Relaxed structures from a DFT study of interstitial Zn in HfZrO4 (P-1)

They can include metastable forms and reference structures, such as a clean host or a free molecule. Learned potentials proposed many of the starting structures, and made any amorphous part.

A periodic cell (Hf24O96ZnZr24, charge +1, atomic moments summing to 0.8 μB), relaxed in r2SCAN:
145
Lattice="4.2063 -10.4216 -5.2528 -4.2767 -10.3946 5.2606 -6.9153 -0.0147 -10.4522" pbc="T T T"
Zr -3.615 -10.683 -14.172
O -2.493 -9.073 -12.965
O -4.263 -6.088 -12.277
O -4.302 -11.275 -12.247
Zr -0.904 -10.232 -11.968
Hf -3.133 -7.611 -11.551
Hf -3.154 -12.812 -11.549
O -4.91 -13.801 -11.315
O -4.845 -8.67 -11.262
O -6.768 -16.981 -10.59
O -6.721 -11.688 -10.559
O -1.573 -11.711 -10.569
O -6.661 -1.309 -10.564
O -6.679 -6.492 -10.549
O -2.043 -9.147 -10.354
Zn -5.096 -15.931 -9.78
O -3.912 -12.144 -9.657
O -3.871 -6.956 -9.658
O -3.88 -17.388 -9.595
Hf -5.652 -13.19 -9.408
Hf -5.594 -8.027 -9.358
Hf -0.473 -8.046 -9.38
Hf -5.576 -2.829 -9.362
Hf -5.676 -18.587 -9.34
Zr -7.902 -15.827 -8.941
Zr -2.502 -15.832 -8.854
Zr -7.847 -10.636 -8.925
Zr -2.703 -10.646 -8.939
Zr -7.812 -5.43 -8.907
Zr -2.686 -5.439 -8.936
O 0.699 -9.552 -8.679
O -4.433 -9.542 -8.654
O -4.416 -4.345 -8.652
O -4.293 -14.65 -8.588
O -6.188 -16.95 -8.031
O -6.258 -11.769 -7.954
O -1.119 -11.786 -7.959
O -1.107 -6.578 -7.973
O -6.235 -6.575 -7.928
O -6.214 -1.373 -7.942
O -6.695 -14.274 -7.732
O -1.574 -14.275 -7.708
O -6.739 -9.06 -7.71
O -1.607 -9.069 -7.732
O -6.72 -3.862 -7.699
O -3.395 -16.49 -7.015
O -8.556 -11.302 -7.004
O -3.424 -11.3 -7.02
O 1.714 -11.293 -7.037
O -8.55 -6.086 -6.965
O -3.405 -6.094 -7.019
Zr -0.022 -10.2 -6.758
Zr -5.143 -15.387 -6.685
Zr -5.15 -10.2 -6.739
Zr -5.126 -4.987 -6.733
Hf -2.267 -18.029 -6.295
Hf -7.379 -12.811 -6.303
Hf -2.247 -12.799 -6.303
Hf -7.352 -7.614 -6.305
Hf -2.232 -7.606 -6.317
O -3.995 -19.092 -6.025
O -9.091 -13.89 -6.004
O -3.955 -13.884 -6.003
O -9.074 -8.7 -5.971
O -3.954 -8.684 -6.026
O 1.162 -8.684 -6.047
O -3.936 -3.469 -6.026
O -5.832 -16.898 -5.339
O -0.702 -16.897 -5.338
O -5.811 -11.699 -5.33
O -0.681 -11.695 -5.343
O -5.787 -6.494 -5.299
O -0.667 -6.492 -5.348
O -6.286 -14.34 -5.092
O -1.158 -14.34 -5.126
O -6.279 -9.139 -5.096
O -1.152 -9.141 -5.114
O -6.244 -3.934 -5.083
O -1.137 -3.934 -5.111
O -3.036 -17.366 -4.415
O -8.125 -12.161 -4.398
O -2.997 -12.154 -4.408
O 2.126 -12.159 -4.434
O -2.977 -6.958 -4.412
O 2.128 -6.953 -4.445
O -2.96 -1.745 -4.411
Hf 0.393 -13.214 -4.153
Hf -4.722 -13.22 -4.113
Hf -4.683 -8.05 -4.131
Hf 0.414 -8.029 -4.145
Hf -4.664 -2.806 -4.127
Zr -1.85 -15.836 -3.727
Zr -6.923 -10.65 -3.684
Zr -1.802 -10.632 -3.698
Zr -1.783 -5.435 -3.706
O 1.574 -14.73 -3.464
O -3.58 -14.752 -3.428
O -8.671 -9.581 -3.388
O -3.538 -9.547 -3.42
O 1.592 -9.535 -3.438
O -3.523 -4.349 -3.423
O -0.268 -16.964 -2.751
O -5.351 -11.764 -2.704
O -0.211 -11.752 -2.723
O -5.263 -6.586 -2.68
O -0.191 -6.563 -2.725
O -0.746 -19.459 -2.491
O -5.871 -14.253 -2.471
O -0.79 -14.217 -2.549
O -5.849 -9.053 -2.478
O -0.713 -9.046 -2.491
O -0.691 -3.848 -2.489
O -2.557 -16.478 -1.789
O -7.657 -11.288 -1.757
O -2.538 -11.258 -1.784
O -2.48 -6.067 -1.769
Zr 0.772 -15.365 -1.612
Zr -4.287 -15.387 -1.497
Zr -4.261 -10.175 -1.49
Zr 0.872 -10.179 -1.52
Zr -4.19 -4.979 -1.462
Zr 0.887 -4.984 -1.512
Hf -1.416 -18.008 -1.098
Hf -6.488 -12.796 -1.054
Hf -1.39 -12.788 -1.091
Hf -1.333 -7.592 -1.069
Hf -1.316 -2.383 -1.083
O -3.12 -13.847 -0.804
O -3.063 -8.653 -0.787
O -3.038 -3.444 -0.795
O -4.93 -11.674 -0.084
O -0.305 -19.581 0.124
O -0.396 -14.286 0.08
O -5.387 -9.118 0.147
O -0.246 -9.119 0.125
O -0.229 -3.928 0.125
O -2.138 -12.121 0.814
O -2.091 -6.934 0.835
Hf -3.848 -13.204 1.107
Hf -3.814 -8.005 1.109
Zr -6.049 -10.613 1.557
O -2.679 -14.716 1.822
O -2.644 -9.512 1.829
O -4.465 -11.749 2.53
Zr -3.37 -10.189 3.729

A periodic cell (Hf12O48ZnZr12, charge +2), relaxed in HSE06:
73
Lattice="-6.0065 5.1987 -5.2178 -6.0416 -5.2094 -5.2139 -3.3502 0.0228 10.493" pbc="T T T"
O -8.572 -0.879 -7.085
Zr -10.301 0.154 -6.733
Hf -7.428 -2.397 -6.37
O -9.03 1.743 -6.105
Hf -7.145 2.861 -6.101
O -10.925 -1.29 -5.33
O -6.354 -3.96 -5.175
O -11.36 1.253 -5.129
O -6.219 1.27 -5.09
O -8.113 -1.751 -4.449
O -8.069 3.475 -4.386
Hf -9.839 -2.834 -4.131
Hf -9.834 2.395 -4.15
Zr -12.045 -0.226 -3.696
Zr -6.958 -0.226 -3.703
O -8.648 0.88 -3.443
O -5.358 -1.38 -2.77
O -10.474 -1.355 -2.729
O -5.314 3.832 -2.695
O -5.844 -3.871 -2.531
O -5.785 1.313 -2.492
O -10.949 1.354 -2.501
O -2.499 -1.005 -1.852
O -7.656 -0.869 -1.815
O -12.757 -0.845 -1.771
O -7.629 4.329 -1.776
Zr -14.471 0.236 -1.526
Zr -9.379 0.221 -1.525
Zr -4.238 0.183 -1.531
Hf -6.482 -2.389 -1.099
Hf -6.456 2.785 -1.079
O -8.195 -3.469 -0.806
O -8.202 1.736 -0.799
O -3.07 1.697 -0.838
O -10.028 -1.272 -0.122
O -4.892 -1.283 -0.132
O -10.529 1.271 0.133
O -5.372 1.251 0.115
O -12.305 -1.779 0.841
O -7.2 -1.728 0.805
O -7.184 3.454 0.824
Hf -8.917 -2.804 1.079
Hf -8.911 2.413 1.086
Zr -11.139 -0.287 1.484
Zr -6.036 -0.209 1.524
Zr -0.893 -0.198 1.574
O -7.757 -4.329 1.799
O -12.951 0.855 1.752
O -7.799 0.864 1.826
O -2.617 0.872 1.811
Zn -12.004 2.371 2.446
O -9.598 -1.322 2.493
O -4.467 -1.349 2.492
O -9.519 3.891 2.56
O -10.08 -3.844 2.716
O -4.933 1.342 2.722
O -10.166 1.443 2.742
O -6.763 -0.843 3.463
Zr -8.462 0.23 3.708
Zr -3.346 0.223 3.701
Hf -5.585 -2.394 4.128
Hf -5.565 2.81 4.115
O -7.359 -3.407 4.398
O -7.318 1.765 4.434
O -9.19 -1.252 5.099
O -4.041 -1.261 5.138
O -9.027 4.003 5.234
O -4.461 1.283 5.326
O -6.355 -1.759 6.083
Hf -8.258 -2.787 6.211
Hf -7.972 2.375 6.395
Zr -5.066 -0.147 6.756
O -6.816 0.848 7.064

A periodic cell (Hf12O48ZnZr12, charge +1, net moment 1 μB), relaxed in HSE06:
73
Lattice="-6.0065 5.1987 -5.2178 -6.0416 -5.2094 -5.2139 -3.3502 0.0228 10.493" pbc="T T T"
O -8.545 -0.892 -7.032
Zr -10.263 0.195 -6.719
Hf -7.388 -2.402 -6.318
Hf -7.368 2.794 -6.316
O -9.109 1.734 -6.034
O -10.92 -1.283 -5.328
O -6.277 -3.982 -5.09
O -11.4 1.264 -5.088
O -6.376 1.3 -5.147
O -8.121 -1.728 -4.418
O -8.128 3.481 -4.427
Hf -9.841 -2.813 -4.096
Hf -9.84 2.389 -4.125
Zr -12.053 -0.222 -3.686
Zr -6.968 -0.204 -3.709
O -8.652 0.884 -3.405
O -5.263 -1.318 -2.814
O -10.467 -1.34 -2.707
O -5.346 3.856 -2.73
O -5.839 -3.857 -2.478
O -5.759 1.333 -2.511
O -10.95 1.356 -2.477
O -7.624 -0.868 -1.809
O -2.488 -0.855 -1.82
O -12.748 -0.842 -1.77
O -7.647 4.317 -1.786
Zr -9.378 0.219 -1.504
Zr -4.218 0.233 -1.472
Zr -14.451 0.217 -1.448
Hf -6.472 -2.383 -1.074
Hf -6.446 2.808 -1.086
O -8.185 -3.458 -0.776
O -8.171 1.722 -0.796
O -3.039 1.71 -0.761
O -10.024 -1.264 -0.092
O -4.901 -1.261 -0.117
O -10.498 1.276 0.118
O -5.359 1.271 0.138
O -12.365 -1.705 0.824
O -7.197 -1.723 0.825
O -7.19 3.475 0.809
Hf -8.914 -2.788 1.117
Hf -8.91 2.385 1.086
Zr -11.16 -0.222 1.534
Zr -0.934 -0.248 1.526
Zr -6.021 -0.207 1.559
O -7.763 -4.326 1.838
O -7.739 0.885 1.807
O -2.616 0.889 1.838
O -12.892 0.838 1.857
O -9.605 -1.335 2.507
O -4.459 -1.337 2.524
O -9.49 3.861 2.556
O -10.108 1.393 2.702
O -10.022 -3.853 2.796
O -4.925 1.35 2.762
O -6.776 -0.864 3.476
Zr -8.553 0.259 3.648
Zr -3.338 0.237 3.727
Hf -5.561 -2.385 4.148
Hf -5.564 2.827 4.157
O -7.331 1.83 4.397
O -7.286 -3.471 4.496
O -9.184 -1.327 5.124
O -3.999 -1.259 5.155
O -9.136 3.943 5.16
O -4.446 1.281 5.382
Zn -7.511 -0.284 5.947
O -6.29 -1.727 6.112
Hf -8.069 2.451 6.308
Hf -8.094 -2.942 6.387
Zr -4.928 -0.179 6.864
O -6.7 1.001 7.133

A periodic cell (Hf12O48ZnZr12), relaxed in HSE06:
73
Lattice="-6.0065 5.1987 -5.2178 -6.0416 -5.2094 -5.2139 -3.3502 0.0228 10.493" pbc="T T T"
O -8.568 -0.9 -7.054
Zr -10.274 0.192 -6.737
Hf -7.423 -2.413 -6.342
Hf -7.375 2.795 -6.341
O -9.14 1.747 -6.057
O -10.921 -1.282 -5.332
O -6.487 1.332 -5.188
O -6.274 -4.009 -5.09
O -11.406 1.263 -5.091
O -8.134 -1.714 -4.422
O -8.148 3.498 -4.44
Hf -9.824 -2.814 -4.079
Hf -9.832 2.381 -4.129
Zr -12.052 -0.216 -3.692
Zr -6.892 -0.201 -3.748
O -8.627 0.896 -3.41
O -5.261 -1.36 -2.775
O -10.468 -1.335 -2.708
O -5.355 3.824 -2.738
O -5.846 -3.871 -2.485
O -5.757 1.314 -2.494
O -10.94 1.362 -2.482
O -7.613 -0.871 -1.823
O -2.497 -0.853 -1.821
O -12.724 -0.803 -1.768
O -7.647 4.305 -1.779
Zr -9.352 0.222 -1.527
Zr -4.213 0.237 -1.456
Zr -14.45 0.209 -1.438
Hf -6.465 -2.379 -1.081
Hf -6.435 2.803 -1.085
O -8.184 -3.456 -0.777
O -8.16 1.717 -0.784
O -3.038 1.683 -0.704
O -10.011 -1.255 -0.103
O -4.908 -1.256 -0.104
O -10.496 1.279 0.113
O -5.364 1.276 0.154
O -12.362 -1.709 0.803
O -7.198 -1.723 0.823
O -7.184 3.467 0.823
Hf -8.913 -2.783 1.118
Hf -8.904 2.367 1.103
Zr -0.919 -0.271 1.52
Zr -11.162 -0.226 1.523
Zr -6.033 -0.205 1.573
O -7.76 -4.327 1.828
O -12.9 0.843 1.838
O -7.752 0.864 1.822
O -2.604 0.888 1.858
O -9.616 -1.334 2.496
O -4.457 -1.337 2.53
O -9.486 3.86 2.555
O -10.112 1.384 2.695
O -9.989 -3.856 2.804
O -4.921 1.35 2.77
O -6.773 -0.864 3.482
Zr -8.553 0.246 3.726
Zr -3.332 0.236 3.732
Hf -5.554 -2.378 4.154
Hf -5.567 2.842 4.151
O -7.364 1.907 4.313
O -7.281 -3.465 4.492
O -9.246 -1.41 5.084
O -3.994 -1.26 5.16
O -9.144 3.932 5.151
O -4.446 1.287 5.383
Zn -7.51 -0.217 6.032
O -6.303 -1.697 6.113
Hf -8.063 2.371 6.26
Hf -8.107 -2.928 6.369
Zr -4.93 -0.166 6.875
O -6.6 1.078 7.233

A periodic cell (Hf12O48ZnZr12, charge +2), relaxed in DD-RSH-CAM:
73
Lattice="-6.0065 5.1987 -5.2178 -6.0416 -5.2094 -5.2139 -3.3502 0.0228 10.493" pbc="T T T"
O -8.59 -0.904 -7.109
Zr -10.298 0.155 -6.735
Hf -7.434 -2.399 -6.372
O -9.024 1.73 -6.094
Hf -7.147 2.858 -6.095
O -10.937 -1.29 -5.339
O -6.344 -3.954 -5.169
O -11.348 1.251 -5.122
O -6.211 1.277 -5.08
O -8.129 -1.728 -4.473
O -8.08 3.498 -4.407
Hf -9.83 2.394 -4.152
Hf -9.836 -2.833 -4.13
Zr -12.05 -0.228 -3.696
Zr -6.963 -0.227 -3.703
O -8.631 0.902 -3.421
O -5.372 -1.378 -2.78
O -10.489 -1.352 -2.737
O -5.328 3.836 -2.7
O -5.833 -3.876 -2.527
O -5.768 1.309 -2.482
O -10.935 1.35 -2.492
O -2.508 -1.03 -1.872
O -12.778 -0.871 -1.797
O -7.674 -0.891 -1.84
O -7.647 4.306 -1.801
Zr -14.47 0.235 -1.529
Zr -9.375 0.222 -1.524
Zr -4.232 0.181 -1.528
Hf -6.485 -2.39 -1.103
Hf -6.46 2.785 -1.08
O -8.18 -3.491 -0.783
O -8.188 1.712 -0.775
O -3.057 1.675 -0.814
O -10.043 -1.273 -0.13
O -4.904 -1.286 -0.143
O -10.518 1.273 0.145
O -5.361 1.253 0.125
O -12.319 -1.758 0.817
O -7.214 -1.704 0.78
O -7.199 3.477 0.799
Hf -8.912 -2.804 1.079
Hf -8.908 2.413 1.088
Zr -11.146 -0.288 1.482
Zr -6.04 -0.21 1.523
Zr -0.895 -0.196 1.576
O -7.74 -4.304 1.822
O -12.937 0.877 1.774
O -7.783 0.887 1.85
O -2.6 0.896 1.835
Zn -11.995 2.383 2.447
O -9.614 -1.319 2.483
O -4.483 -1.347 2.483
O -9.533 3.897 2.552
O -10.068 -3.846 2.72
O -4.919 1.338 2.731
O -10.157 1.446 2.752
O -6.781 -0.866 3.44
Zr -8.459 0.232 3.707
Zr -3.341 0.224 3.701
Hf -5.589 -2.394 4.131
Hf -5.571 2.81 4.113
O -7.348 -3.432 4.419
O -7.302 1.736 4.46
O -9.199 -1.257 5.091
O -4.05 -1.26 5.13
O -9.038 3.999 5.228
O -4.448 1.284 5.334
O -6.354 -1.751 6.075
Hf -8.254 -2.785 6.207
Hf -7.965 2.377 6.4
Zr -5.068 -0.146 6.756
O -6.797 0.87 7.091

A periodic cell (Hf12O48ZnZr12, charge +1, net moment 1 μB), relaxed in DD-RSH-CAM:
73
Lattice="-6.0065 5.1987 -5.2178 -6.0416 -5.2094 -5.2139 -3.3502 0.0228 10.493" pbc="T T T"
O -8.559 -0.917 -7.056
Zr -10.253 0.193 -6.711
Hf -7.39 -2.399 -6.315
Hf -7.37 2.793 -6.314
O -9.091 1.711 -6.007
O -10.933 -1.284 -5.335
O -6.264 -3.986 -5.082
O -11.387 1.268 -5.077
O -6.364 1.311 -5.135
O -8.141 -1.704 -4.443
O -8.141 3.504 -4.448
Hf -9.837 -2.813 -4.1
Hf -9.833 2.389 -4.124
Zr -12.061 -0.219 -3.686
Zr -6.981 -0.205 -3.715
O -8.637 0.908 -3.379
O -5.275 -1.31 -2.832
O -10.481 -1.337 -2.715
O -5.363 3.862 -2.736
O -5.818 -3.857 -2.468
O -5.745 1.337 -2.502
O -10.932 1.355 -2.465
O -12.763 -0.866 -1.794
O -7.635 -0.891 -1.834
O -2.501 -0.875 -1.844
O -7.666 4.292 -1.813
Zr -9.37 0.219 -1.5
Zr -4.21 0.233 -1.471
Zr -14.444 0.214 -1.45
Hf -6.477 -2.384 -1.07
Hf -6.454 2.81 -1.082
O -8.169 -3.48 -0.754
O -8.156 1.7 -0.772
O -3.023 1.689 -0.747
O -10.036 -1.265 -0.1
O -4.912 -1.264 -0.129
O -10.482 1.276 0.125
O -5.345 1.274 0.145
O -12.375 -1.684 0.809
O -7.212 -1.695 0.804
O -7.205 3.501 0.787
Hf -8.907 -2.788 1.114
Hf -8.906 2.39 1.085
Zr -11.167 -0.219 1.533
Zr -0.946 -0.246 1.524
Zr -6.027 -0.204 1.559
O -7.722 0.914 1.832
O -7.744 -4.296 1.865
O -12.878 0.858 1.885
O -2.601 0.914 1.862
O -9.618 -1.334 2.498
O -4.474 -1.336 2.516
O -9.501 3.868 2.551
O -10.092 1.39 2.71
O -10.017 -3.86 2.799
O -4.908 1.35 2.769
O -6.784 -0.886 3.456
Zr -8.544 0.254 3.649
Zr -3.331 0.238 3.731
Hf -5.565 -2.386 4.152
Hf -5.571 2.828 4.157
O -7.317 1.816 4.422
O -7.271 -3.499 4.518
O -9.191 -1.33 5.12
O -4.011 -1.26 5.148
O -9.146 3.94 5.155
O -4.431 1.283 5.393
Zn -7.528 -0.29 5.943
O -6.3 -1.717 6.094
Hf -8.066 2.462 6.306
Hf -8.089 -2.948 6.388
Zr -4.931 -0.18 6.861
O -6.72 0.982 7.12

A periodic cell (Hf12O48ZnZr12), relaxed in DD-RSH-CAM:
73
Lattice="-6.0065 5.1987 -5.2178 -6.0416 -5.2094 -5.2139 -3.3502 0.0228 10.493" pbc="T T T"
O -8.581 -0.925 -7.077
Zr -10.264 0.19 -6.729
Hf -7.42 -2.409 -6.337
Hf -7.381 2.794 -6.34
O -9.129 1.727 -6.035
O -10.935 -1.283 -5.341
O -6.49 1.349 -5.188
O -6.259 -4.015 -5.08
O -11.394 1.267 -5.078
O -8.162 3.523 -4.463
O -8.149 -1.689 -4.449
Hf -9.816 -2.811 -4.081
Hf -9.826 2.383 -4.128
Zr -6.899 -0.196 -3.756
Zr -12.061 -0.213 -3.692
O -8.611 0.922 -3.387
O -5.275 -1.363 -2.787
O -10.48 -1.33 -2.718
O -5.374 3.825 -2.746
O -5.828 -3.878 -2.473
O -5.744 1.314 -2.482
O -10.922 1.362 -2.471
O -7.624 -0.893 -1.849
O -2.514 -0.872 -1.849
O -12.74 -0.826 -1.793
O -7.669 4.278 -1.806
Zr -9.342 0.222 -1.525
Zr -4.205 0.239 -1.451
Zr -14.442 0.209 -1.438
Hf -6.469 -2.378 -1.08
Hf -6.444 2.805 -1.082
O -8.167 -3.478 -0.755
O -8.147 1.693 -0.76
O -3.017 1.662 -0.69
O -10.022 -1.257 -0.111
O -4.919 -1.256 -0.115
O -10.481 1.28 0.12
O -5.348 1.282 0.162
O -12.371 -1.694 0.789
O -7.212 -1.695 0.802
O -7.2 3.493 0.801
Hf -8.905 -2.782 1.115
Hf -8.903 2.371 1.1
Zr -0.93 -0.271 1.52
Zr -11.168 -0.225 1.519
Zr -6.039 -0.2 1.572
O -7.737 0.892 1.847
O -7.741 -4.296 1.856
O -12.886 0.858 1.866
O -2.588 0.913 1.881
O -9.629 -1.332 2.488
O -4.476 -1.335 2.523
O -9.498 3.868 2.551
O -10.094 1.38 2.701
O -9.984 -3.862 2.808
O -4.902 1.351 2.778
O -6.786 -0.881 3.467
Zr -3.325 0.237 3.734
Zr -8.546 0.251 3.732
Hf -5.571 2.847 4.149
Hf -5.56 -2.378 4.16
O -7.351 1.898 4.328
O -7.267 -3.491 4.514
O -9.243 -1.409 5.081
O -9.155 3.931 5.144
O -4.007 -1.26 5.15
O -4.431 1.29 5.393
Zn -7.527 -0.236 6.044
O -6.309 -1.692 6.1
Hf -8.065 2.367 6.254
Hf -8.102 -2.94 6.372
Zr -4.93 -0.167 6.871
O -6.611 1.06 7.222
